Relaxed surfaces of K2Hg6Sn (P-3m1)

Miller indices refer to the conventional cell with roughly a = 6.9 Å, c = 6.4 Å. A slab's termination, or an adsorbate's site, needn't be the most stable one. Unless it was free, the lattice is the bulk crystal's, which may come from another functional.

A (10-10) slab (18 Hg, 6 K and 3 Sn atoms), relaxed in r2SCAN:
27
Lattice="6.3753 0 0 0 6.8769 0 0 0 31.8226" pbc="T T F"
Hg 4.064 3.438 7.782
K 5.302 0 7.922
Hg 2.071 1.497 8.827
Hg 2.071 5.38 8.827
Sn 0.107 3.438 10.014
Hg 4.197 1.607 11.035
Hg 4.197 5.27 11.035
K 0.995 0 11.925
Hg 2.113 3.438 12.179
Hg 4.239 0 13.682
K 5.371 3.438 13.95
Hg 2.156 1.875 14.82
Hg 2.156 5.002 14.82
Sn 0 0 15.911
Hg 4.219 1.875 17.003
Hg 4.219 5.002 17.003
K 1.004 3.438 17.873
Hg 2.137 0 18.141
Hg 4.262 3.438 19.643
K 5.38 0 19.898
Hg 2.178 1.607 20.787
Hg 2.178 5.27 20.787
Sn 6.269 3.438 21.809
Hg 4.305 1.497 22.995
Hg 4.305 5.38 22.995
K 1.073 0 23.901
Hg 2.312 3.438 24.041

A (11-21) slab (24 Hg, 8 K and 4 Sn atoms), relaxed in r2SCAN:
36
Lattice="9.3774 0 0 1.8128 9.2006 0 0 0 26.6784" pbc="T T F"
Hg 4.243 0.825 7.895
Hg 7.084 4.687 8.169
K 10.533 5.992 8.241
Hg 3.195 9.146 8.33
Hg 7.224 7.537 9.032
Sn 4.267 3.581 9.133
K 7.545 1.246 9.168
Hg 1.475 2.722 9.574
Hg 4.466 6.521 9.781
Hg 8.576 4.258 10.828
Hg 2.209 8.041 11.101
K 3.695 0.402 11.439
Hg 5.801 3.291 11.587
Sn 8.746 7.199 11.663
Hg 0.455 1.623 12.232
K 2.47 4.685 12.326
Hg 5.944 6.165 12.417
Hg 6.978 0.823 12.822
Hg 3.503 7.795 13.857
Hg 4.537 2.453 14.261
K 8.012 3.933 14.353
Hg 10.026 6.995 14.447
Sn 1.736 1.419 15.015
Hg 4.68 5.327 15.091
K 6.787 8.216 15.239
Hg 8.273 0.577 15.577
Hg 1.905 4.36 15.85
Hg 6.016 2.097 16.897
Hg 9.006 5.896 17.104
Sn 6.215 5.037 17.546
K 2.936 7.372 17.51
Hg 3.257 1.08 17.646
Hg 9.099 8.672 18.348
K 9.326 2.626 18.437
Hg 3.398 3.93 18.51
Hg 6.239 7.793 18.784

A (0001) slab (12 Hg, 4 K and 2 Sn atoms), relaxed in r2SCAN with the first 6 atoms held:
18
Lattice="6.8769 0 0 -3.4384 5.9556 0 0 0 27.3049" pbc="T T F"
Hg 0 2.176 12.007
Hg -1.554 4.868 12.007
Hg 1.554 4.868 12.007
K 3.438 1.985 13.15
Sn 0 0 14.155
K 0 3.97 15.161
Sn 0 0 8.342
K 0 3.97 8.638
Hg 1.984 1.145 9.954
Hg 4.893 1.145 9.954
Hg 3.438 3.665 9.954
Hg 1.883 1.087 16.279
Hg 4.994 1.087 16.279
Hg 3.438 3.781 16.279
Hg 0 2.026 18.483
Hg -1.684 4.942 18.483
Hg 1.684 4.942 18.483
K 3.438 1.985 19.437

A (20-21) slab (24 Hg, 8 K and 4 Sn atoms), relaxed in r2SCAN:
36
Lattice="6.8769 0 0 3.4384 14.073 0 0 0 24.6013" pbc="T T F"
K 3.441 0.284 7.781
Hg 6.877 10.645 7.824
Hg 4.989 8.287 8.136
Hg 8.765 8.287 8.137
Hg 6.879 1.206 8.287
Hg 1.918 3.586 8.31
Hg 4.96 3.586 8.315
Sn 6.876 5.864 8.522
K 3.438 11.468 8.736
K 3.438 5.969 10.377
Hg 3.438 2.3 10.763
Hg 4.989 14.025 10.826
Hg 8.764 14.024 10.831
Sn 6.877 11.623 10.951
Hg 5.113 9.17 11.073
Hg 8.641 9.171 11.074
Hg 6.876 6.69 11.279
K 6.876 3.159 11.515
K 3.44 11.649 13.086
Hg 3.439 8.118 13.323
Hg 1.674 5.638 13.528
Hg 5.202 5.639 13.529
Sn 3.438 3.186 13.65
Hg 1.551 0.785 13.77
Hg 5.327 0.783 13.775
Hg 6.877 12.509 13.838
K 6.877 8.839 14.224
K 6.877 3.341 15.865
Sn 3.439 8.945 16.08
Hg 5.355 11.223 16.287
Hg 8.397 11.222 16.291
Hg 3.436 13.603 16.315
Hg 5.326 6.522 16.466
Hg 8.427 6.522 16.464
K 3.436 0.451 16.82
Hg 3.438 4.164 16.778

A (01-12) slab (24 Hg, 8 K and 4 Sn atoms), relaxed in r2SCAN:
36
Lattice="6.8769 0 0 0 13.51 0 0 0 25.7256" pbc="T T F"
Hg 3.438 5.523 7.937
Hg 1.773 0.26 8.261
Hg 5.104 0.26 8.261
K 0 6.175 8.612
K 0 10.618 8.621
Hg 1.852 3.135 8.891
Hg 5.025 3.135 8.891
Sn 3.438 8.347 8.928
Hg 3.438 11.363 9.449
Hg 0 0.122 10.795
Hg 1.484 8.317 11.054
Hg 5.393 8.317 11.054
K 3.438 0.869 11.442
Sn 0 3.082 11.355
K 3.438 5.206 11.434
Hg 1.61 11.228 11.879
Hg 5.267 11.228 11.879
Hg 0 5.969 12.388
Hg 3.438 8.307 13.338
Hg 1.829 3.048 13.846
Hg 5.048 3.048 13.846
K 0 9.07 14.291
K 0 13.407 14.283
Sn 3.438 11.194 14.37
Hg 1.955 5.959 14.672
Hg 4.922 5.959 14.672
Hg 3.438 0.644 14.93
Hg 0 2.914 16.276
Sn 0 5.929 16.798
Hg 1.586 11.141 16.834
Hg 5.291 11.141 16.834
K 3.438 3.658 17.104
K 3.438 8.101 17.113
Hg 1.665 0.506 17.464
Hg 5.211 0.506 17.464
Hg 0 8.753 17.789

A (10-11) slab (18 Hg, 6 K and 3 Sn atoms), relaxed in r2SCAN:
27
Lattice="6.8769 0 0 3.4384 8.7243 0 0 0 28.6936" pbc="T T F"
K 6.877 8.244 7.98
Hg 6.877 0.386 8.633
Hg 1.927 2.676 9.242
Hg 4.95 2.676 9.242
Sn 6.877 4.786 10.223
Hg 4.949 7.093 10.684
Hg 8.805 7.093 10.684
Hg 3.438 0.641 11.273
K 3.438 4.138 12.079
K 6.877 1.249 12.218
Hg 6.877 4.696 13.138
Hg 5.037 7.009 13.725
Hg 8.717 7.009 13.725
Sn 3.438 0.593 14.347
Hg 1.599 2.902 14.969
Hg 5.278 2.902 14.969
Hg 3.438 5.215 15.556
K 3.438 8.662 16.476
K 6.877 5.773 16.615
Hg 3.438 0.545 17.421
Hg 1.511 2.818 18.01
Hg 5.366 2.818 18.01
Sn 3.438 5.125 18.471
Hg 5.365 7.235 19.452
Hg 8.389 7.235 19.452
Hg 6.877 0.801 20.061
K 3.438 1.667 20.714

A (12-31) slab (30 Hg, 10 K and 5 Sn atoms), relaxed in r2SCAN:
45
Lattice="9.3774 0 0 3.2304 13.1181 0 0 0 26.4971" pbc="T T F"
Hg 0.893 1.788 7.909
Hg 8.476 12.765 8.028
K 4.208 3.03 8.586
Hg 7.475 1.43 8.906
Hg 9.902 10.311 9.11
K 3.968 8.96 9.265
Sn 5.755 12.505 9.343
Hg 5.956 5.967 9.816
Hg 0.974 3.779 10.144
Hg 12.253 12.245 10.157
Hg 7.162 10.128 10.382
K 9.256 7.141 10.627
Hg 3.165 5.737 10.837
Sn 7.473 3.55 11.126
Hg 2.482 1.402 11.414
K 8.985 13.041 11.599
Hg 11.165 10.077 12.025
Hg 6.042 7.933 12.129
Hg 4.649 3.382 12.16
Hg 8.992 1.208 12.345
K 5.041 11.288 12.931
Hg 8.396 9.826 13.149
Sn 3.23 7.71 13.249
Hg 7.442 5.595 13.348
K 1.42 4.133 13.566
Hg 3.615 1.095 14.152
Hg 11.189 12.039 14.337
Hg 9.796 7.488 14.368
Hg 4.673 5.344 14.473
K 6.853 2.38 14.898
Hg 0.748 0.901 15.084
Sn 8.366 11.871 15.371
Hg 3.296 9.684 15.66
K 6.582 8.28 15.87
Hg 8.676 5.293 16.116
Hg 3.585 3.176 16.34
Hg 5.487 11.642 16.353
Hg 9.882 9.454 16.681
Sn 10.083 2.916 17.154
K 2.492 6.461 17.232
Hg 5.936 5.11 17.387
Hg 5.133 0.873 17.591
K 11.63 12.391 17.911
Hg 7.362 2.656 18.469
Hg 2.338 0.515 18.588

A (21-31) slab (30 Hg, 10 K and 5 Sn atoms), relaxed in r2SCAN:
45
Lattice="9.3774 0 0 -3.2304 13.1181 0 0 0 26.1351" pbc="T T F"
K 3.553 1.751 7.842
Hg 0.258 0.152 8.035
Hg 0.191 3.156 8.26
Hg 3.622 9.579 8.753
Sn 3.543 12.577 9.115
Hg 6.781 2.492 9.161
Hg 0.726 8.878 9.268
Hg 0.777 11.878 9.74
K -1.336 5.88 9.787
K -2.499 10.266 9.794
Hg 4.632 4.407 9.997
Hg 4.809 7.314 10.278
Hg 1.735 0.527 10.72
Sn 1.875 3.543 10.959
Hg 1.994 6.646 11.186
Hg 5.099 12.885 11.572
Hg 8.355 2.764 11.744
K 5.005 1.287 11.994
Hg -0.396 8.466 12.171
K 2.983 10.001 12.196
Hg -0.258 11.442 12.554
Hg 5.983 4.698 12.745
Sn 6.147 7.71 13.068
Hg 6.311 10.723 13.39
Hg 3.175 3.979 13.581
K -0.067 5.42 13.939
Hg 3.313 6.955 13.964
K 1.142 1.016 14.141
Hg 3.94 12.657 14.391
Hg 7.195 2.536 14.563
Hg 0.923 8.775 14.949
Sn 1.042 11.878 15.177
Hg 4.412 1.776 15.415
Hg -1.892 8.107 15.857
Hg -1.716 11.014 16.138
K 5.416 5.155 16.341
K 4.252 9.541 16.348
Hg 2.14 3.543 16.395
Hg 2.191 6.543 16.867
Sn -0.626 2.844 17.02
Hg 5.513 12.929 16.974
Hg -0.705 5.842 17.382
Hg 2.726 12.265 17.875
Hg 5.889 2.151 18.1
K 2.594 0.552 18.293

A (30-31) slab (36 Hg, 12 K and 6 Sn atoms), relaxed in r2SCAN:
54
Lattice="6.8769 0 0 3.4384 20.0318 0 0 0 26.6783" pbc="T T F"
Hg 3.433 2.702 7.727
Hg 1.464 0.499 8.268
Hg 5.404 0.505 8.279
K 6.874 3.871 8.271
K 3.439 12.759 8.894
Hg 4.955 16.065 8.974
Hg 8.794 16.065 8.974
Sn 6.872 18.391 8.975
Hg 3.439 9.051 9.297
Hg 6.877 13.713 9.275
Hg 1.573 6.752 9.923
Hg 5.303 6.753 9.925
K 6.878 10.023 10.118
Sn 3.436 4.341 10.577
K 3.437 18.658 10.885
Hg 1.62 1.936 11.015
Hg 5.256 1.943 11.019
Hg 3.439 15.137 11.627
Hg 6.878 19.626 11.599
Hg 5.334 12.819 11.946
Hg 8.423 12.817 11.944
K 6.876 16.128 12.222
Sn 3.441 10.45 12.288
K 6.878 4.734 12.512
Hg 1.643 8.04 12.669
Hg 5.236 8.042 12.666
Hg 3.44 5.65 13.199
Hg 6.875 1.212 13.479
Hg 5.234 18.854 14.009
Hg 8.518 18.852 14.012
K 3.438 2.128 14.166
Sn 3.436 16.444 14.391
K 6.877 10.766 14.456
Hg 5.331 14.077 14.735
Hg 8.42 14.075 14.732
Hg 6.876 7.268 15.08
Hg 3.437 11.757 15.051
Hg 1.818 4.926 15.664
Hg 5.059 4.919 15.659
K 3.44 8.236 15.793
Sn 6.879 2.522 16.101
K 6.876 16.871 16.561
Hg 1.865 0.11 16.755
Hg 5.012 0.11 16.753
Hg 6.877 13.181 17.403
Hg 3.438 17.843 17.381
Sn 6.882 8.504 17.704
Hg 1.922 10.829 17.704
Hg 4.96 10.829 17.705
K 3.438 14.135 17.784
K 3.441 2.991 18.407
Hg 1.975 6.363 18.41
Hg 4.911 6.357 18.399
Hg 6.882 4.16 18.951

A (11-23) slab (36 Hg, 12 K and 6 Sn atoms), relaxed in r2SCAN:
54
Lattice="11.9111 0 0 5.9556 12.1265 0 0 0 26.5029" pbc="T T F"
K 4.17 0.518 7.91
Hg 7.098 2.661 7.966
Hg 10.798 6.83 8.058
Hg 8.137 5.409 8.696
Hg 10.016 1.218 8.818
Sn 11.937 9.418 9.122
Hg 10.858 3.994 9.343
K 13.903 5.875 9.586
K 15.939 9.795 9.559
Hg 7.022 11.87 9.645
Hg 13.184 12.106 9.583
Hg 4.822 3.723 9.709
Hg 2.175 2.425 10.258
Hg 9.65 10.408 10.616
Sn 5.955 6.347 10.668
Hg 7.095 9.098 11.348
Hg 4.924 0.956 11.363
K 9.882 6.88 11.387
K 8.015 2.899 11.456
Hg 13.087 8.701 11.645
Hg 10.869 0.591 11.692
Sn 11.933 3.32 12.203
Hg 3.75 7.425 12.315
Hg 14.062 11.467 12.401
Hg 16.81 10.082 13.118
K 3.918 3.843 13.165
Hg 12.933 6.046 13.165
Hg 10.889 9.859 13.338
K 7.993 12.062 13.338
Hg 7.012 5.823 13.385
Hg 9.76 4.438 14.101
Hg 8.161 8.48 14.188
Sn 5.934 0.459 14.3
Hg 6.998 3.188 14.811
Hg 10.735 7.204 14.858
K 9.851 0.879 15.047
Hg 12.943 2.823 15.14
K 13.94 9.025 15.116
Hg 4.816 6.807 15.155
Sn 5.956 9.558 15.835
Hg 14.172 5.497 15.887
Hg 3.78 1.354 16.245
Hg 1.134 0.056 16.794
Hg 10.638 3.799 16.919
Hg 4.889 4.035 16.857
K 7.883 6.11 16.944
K 9.919 10.03 16.917
Hg 12.965 11.911 17.16
Sn 11.885 6.487 17.381
Hg 7.85 2.561 17.685
Hg 15.686 10.496 17.806
Hg 13.024 9.075 18.444
Hg 10.769 1.118 18.537
K 1.785 3.261 18.593

A (30-32) slab (42 Hg, 14 K and 7 Sn atoms), relaxed in r2SCAN:
63
Lattice="6.8769 0 0 0 22.5317 0 0 0 27.9775" pbc="T T F"
K 3.438 22.46 7.969
Hg 0 0.95 8.517
Hg 1.941 3.265 8.728
Hg 4.936 3.265 8.728
Hg 1.855 7.992 9.073
Hg 5.022 7.992 9.073
Hg 0 10.386 9.062
Sn 0 5.446 9.173
K 0 14.026 9.504
K 3.438 11.051 10.06
Hg 3.438 14.857 10.088
Hg 1.529 17.249 10.303
Hg 5.348 17.249 10.303
Sn 3.438 19.553 10.897
Hg 1.498 21.865 10.872
Hg 5.379 21.865 10.872
Hg 3.438 1.674 11.011
K 3.438 5.425 11.036
K 0 2.463 11.862
Hg 0 6.062 11.987
Hg 1.761 8.527 12.11
Hg 5.116 8.527 12.11
Sn 0 10.975 12.262
Hg 1.898 13.325 12.483
Hg 4.978 13.325 12.483
Hg 0 15.65 12.688
K 0 19.237 12.785
K 3.438 16.41 13.507
Hg 3.438 19.92 13.786
Hg 1.638 22.346 13.869
Hg 5.239 22.346 13.869
Sn 3.438 2.263 13.989
Hg 1.638 4.712 14.108
Hg 5.239 4.712 14.108
Hg 3.438 7.138 14.191
K 3.438 10.648 14.471
K 0 7.822 15.193
Hg 0 11.409 15.289
Hg 1.898 13.734 15.495
Hg 4.978 13.734 15.495
Sn 0 16.083 15.715
Hg 1.761 18.532 15.868
Hg 5.116 18.532 15.868
Hg 0 20.997 15.99
K 0 2.063 16.116
K 3.438 21.633 16.942
Hg 3.438 2.853 16.966
Hg 1.498 5.194 17.105
Hg 5.379 5.194 17.105
Sn 3.438 7.505 17.081
Hg 1.529 9.81 17.674
Hg 5.348 9.81 17.674
Hg 3.438 12.202 17.889
K 3.438 16.007 17.917
K 0 13.033 18.474
Sn 0 21.612 18.805
Hg 0 16.672 18.915
Hg 1.855 19.066 18.904
Hg 5.022 19.066 18.904
Hg 1.941 1.262 19.25
Hg 4.936 1.262 19.25
Hg 0 3.577 19.461
K 3.438 4.598 20.008

A (21-32) slab (36 Hg, 12 K and 6 Sn atoms), relaxed in r2SCAN:
54
Lattice="9.3774 0 0 0.7088 15.143 0 0 0 26.5602" pbc="T T F"
Hg 9.054 1.027 7.939
Hg 7.654 3.704 7.915
K 9.286 12.715 8.144
Hg 3.416 5.561 8.655
Hg 6.232 0.218 8.85
Sn 4.999 2.903 9.036
Hg 0.594 4.91 9.301
Hg 5.826 12.65 9.342
K 1.469 8.423 9.395
Hg 2.12 2.255 9.556
Hg 7.397 10.02 9.564
K 6.695 6.462 9.781
Hg 1.777 14.66 10.429
Sn 3.189 11.933 10.621
Hg 4.652 9.317 10.658
K 8.266 2.3 11.247
Hg 8.315 13.903 11.316
Hg 9.692 11.22 11.386
Hg 3.584 6.435 11.58
K 4.279 0.179 11.671
Hg 5.051 3.789 11.761
Sn 0.665 5.799 12.237
Hg 8.586 8.49 12.2
Hg 2.172 3.186 12.467
K 6.475 11.381 13.009
Hg 5.834 7.868 13.086
Hg 7.259 5.194 13.178
Hg 1.014 0.226 13.383
Hg 3.148 12.695 13.475
K 2.507 9.181 13.551
Hg 6.102 2.234 14.093
Sn 8.317 14.764 14.323
Hg 9.774 12.073 14.36
Hg 3.222 1.631 14.8
K 3.994 5.241 14.89
Hg 5.399 14.127 14.98
Hg 0.667 6.66 15.244
Hg 8.667 9.343 15.174
K 9.385 3.12 15.313
Sn 5.793 8.63 15.939
Hg 4.33 11.246 15.902
Hg 7.206 5.903 16.131
K 2.287 14.101 16.779
Hg 6.153 3.165 17.004
Hg 1.586 10.543 16.996
Hg 3.157 7.913 17.218
K 7.513 12.139 17.166
Hg 7.679 0.51 17.259
Sn 3.274 2.516 17.524
Hg 2.042 5.202 17.711
Hg 5.566 15.002 17.905
K 9.074 7.848 18.417
Hg 0.619 1.716 18.646
Hg 8.597 4.393 18.621
